Relaxed point defects in Fe3Al2Si4 (Cmcm)

Each is one defect in a periodic cell, named by the atoms that it adds and removes. Nearby atoms may have rearranged, and its site needn't be the most stable one. Unless it was free, the lattice is the bulk crystal's, which may come from another functional.

One Al vacancy (Al19Fe30Si40), relaxed in r2SCAN:
89
Lattice="0 0 9.9774 -9.064 -6.0605 0 18.128 0 0" pbc="T T T"
Si -5.436 -3.859 0.145
Si -1.811 -3.87 0.141
Si 1.811 -3.87 0.141
Si 5.436 -3.859 0.145
Si 9.064 -3.87 0.115
Al -7.248 -5.364 1.089
Al -3.615 -5.371 1.1
Al 0 -5.393 1.095
Al 3.615 -5.371 1.1
Al 7.248 -5.364 1.089
Fe 9.064 -1.83 1.229
Fe -1.817 -1.82 1.261
Fe 1.817 -1.82 1.261
Fe 5.44 -1.816 1.267
Fe 12.688 -1.816 1.267
Fe -5.441 -4.271 2.5
Fe -1.804 -4.281 2.508
Fe 1.804 -4.281 2.508
Fe 5.441 -4.271 2.5
Fe 9.064 -4.292 2.473
Si -3.62 -2.927 2.492
Si 0 -2.939 2.518
Si 3.62 -2.927 2.492
Si 7.247 -2.92 2.484
Si 10.881 -2.92 2.484
Si 0 -0.561 2.481
Si 3.629 -0.551 2.508
Si 14.499 -0.551 2.508
Si 7.28 -0.545 2.549
Si 10.848 -0.545 2.549
Fe 9.064 -1.867 3.647
Fe -1.813 -1.818 3.731
Fe 1.813 -1.818 3.731
Fe 5.448 -1.797 3.735
Fe 12.68 -1.797 3.735
Al -7.256 -5.358 3.901
Al 7.256 -5.358 3.901
Al -3.642 -5.341 3.914
Al 3.642 -5.341 3.914
Al 0 -5.61 4.266
Si 9.064 -3.839 4.83
Si -1.791 -3.871 4.853
Si 1.791 -3.871 4.853
Si -5.48 -3.814 4.858
Si 5.48 -3.814 4.858
Si 0 -2.175 5.132
Si 3.618 -2.202 5.129
Si 14.51 -2.202 5.129
Si 7.364 -2.073 5.171
Si 10.764 -2.073 5.171
Al 1.804 -0.685 6.093
Al 5.424 -0.711 6.074
Al 12.704 -0.711 6.074
Al 16.324 -0.685 6.093
Fe -3.629 -4.247 6.248
Fe 3.629 -4.247 6.248
Fe 7.267 -4.22 6.246
Fe 10.861 -4.22 6.246
Fe 0 -4.162 6.267
Si -1.693 -5.571 7.231
Si 1.693 -5.571 7.231
Si 9.064 -3.057 7.431
Si -5.442 -5.507 7.486
Si 5.442 -5.507 7.486
Si 9.064 -5.467 7.51
Si -1.818 -3.177 7.512
Si 1.818 -3.177 7.512
Si 5.426 -3.147 7.493
Si 12.702 -3.147 7.493
Fe 0 -1.768 7.5
Fe 3.616 -1.78 7.482
Fe 7.198 -1.808 7.504
Fe 10.93 -1.808 7.504
Fe 14.512 -1.78 7.482
Fe -3.634 -4.23 8.727
Fe 0 -4.239 8.722
Fe 3.634 -4.23 8.727
Fe 7.244 -4.247 8.722
Fe 10.884 -4.247 8.722
Al 9.064 -0.697 8.785
Al 1.808 -0.697 8.884
Al 5.474 -0.663 8.867
Al 12.654 -0.663 8.867
Al 16.32 -0.697 8.884
Si 0 -2.195 9.847
Si 3.637 -2.18 9.838
Si 7.254 -2.184 9.828
Si 10.874 -2.184 9.828
Si 14.491 -2.18 9.838

One Si vacancy (Al20Fe30Si39), relaxed in r2SCAN:
89
Lattice="0 0 9.9774 -9.064 -6.0605 0 18.128 0 0" pbc="T T T"
Si -1.812 -3.859 0.136
Si 1.821 -3.905 0.121
Si 5.432 -3.854 0.138
Si -5.557 -3.985 0.184
Si 9.18 -3.998 0.204
Al -3.623 -5.351 1.087
Al 0.005 -5.362 1.1
Al 3.626 -5.377 1.105
Al 7.211 -5.337 1.088
Fe -1.852 -1.827 1.246
Fe 1.869 -1.946 1.252
Fe 5.44 -1.808 1.254
Fe 9.078 -1.82 1.251
Fe 12.671 -1.837 1.254
Al 0.211 -0.429 2.109
Si 3.464 -0.483 2.24
Si 10.881 -2.974 2.446
Fe -1.802 -4.276 2.488
Fe 1.813 -4.291 2.502
Fe 5.433 -4.277 2.489
Fe -5.397 -4.248 2.513
Fe 9.006 -4.166 2.524
Si -3.624 -2.923 2.499
Si 3.645 -2.889 2.522
Si 7.226 -2.885 2.502
Si -0.004 -2.847 2.52
Si 10.87 -0.574 2.514
Si 14.507 -0.555 2.509
Si 7.257 -0.534 2.495
Fe -1.85 -1.842 3.738
Fe 1.844 -1.831 3.73
Fe 5.45 -1.824 3.734
Fe 9.055 -1.789 3.741
Fe 12.692 -1.807 3.73
Al 7.32 -5.404 3.85
Al -7.257 -5.344 3.826
Al -3.668 -5.393 3.873
Al 3.621 -5.36 3.891
Al 0.005 -5.348 3.892
Si -5.443 -3.869 4.835
Si -1.827 -3.876 4.844
Si 1.816 -3.86 4.85
Si 5.462 -3.887 4.836
Si 9.061 -3.862 4.834
Si 0.002 -2.179 5.108
Si 3.634 -2.195 5.131
Si 7.248 -2.193 5.136
Si 10.874 -2.181 5.108
Si 14.5 -2.202 5.136
Al 1.816 -0.673 6.082
Al 5.428 -0.683 6.085
Al 9.058 -0.685 6.072
Al 12.694 -0.691 6.075
Al 16.324 -0.684 6.075
Fe -0.002 -4.23 6.244
Fe 3.636 -4.244 6.243
Fe 10.875 -4.224 6.218
Fe -3.632 -4.245 6.254
Fe 7.256 -4.239 6.256
Si -5.47 -5.517 7.539
Si -1.816 -5.506 7.495
Si 1.811 -5.498 7.466
Si 5.449 -5.512 7.497
Si 9.092 -5.517 7.539
Si -1.809 -3.13 7.473
Si 1.814 -3.12 7.498
Si 5.439 -3.135 7.47
Si 9.059 -3.139 7.474
Si 12.69 -3.14 7.47
Fe 0.008 -1.777 7.493
Fe 3.623 -1.782 7.488
Fe 7.254 -1.785 7.487
Fe 10.875 -1.766 7.462
Fe 14.498 -1.79 7.483
Fe 10.873 -4.194 8.636
Fe -3.642 -4.266 8.715
Fe 3.637 -4.254 8.703
Fe 7.261 -4.257 8.72
Fe -0.005 -4.239 8.711
Al 5.458 -0.716 8.902
Al 9.068 -0.695 8.891
Al 12.682 -0.702 8.887
Al 16.302 -0.721 8.911
Al 1.817 -0.462 9.256
Si 3.617 -2.205 9.814
Si 7.296 -2.244 9.844
Si 10.87 -2.219 9.816
Si 14.455 -2.25 9.833
Si 0.026 -2.195 9.852
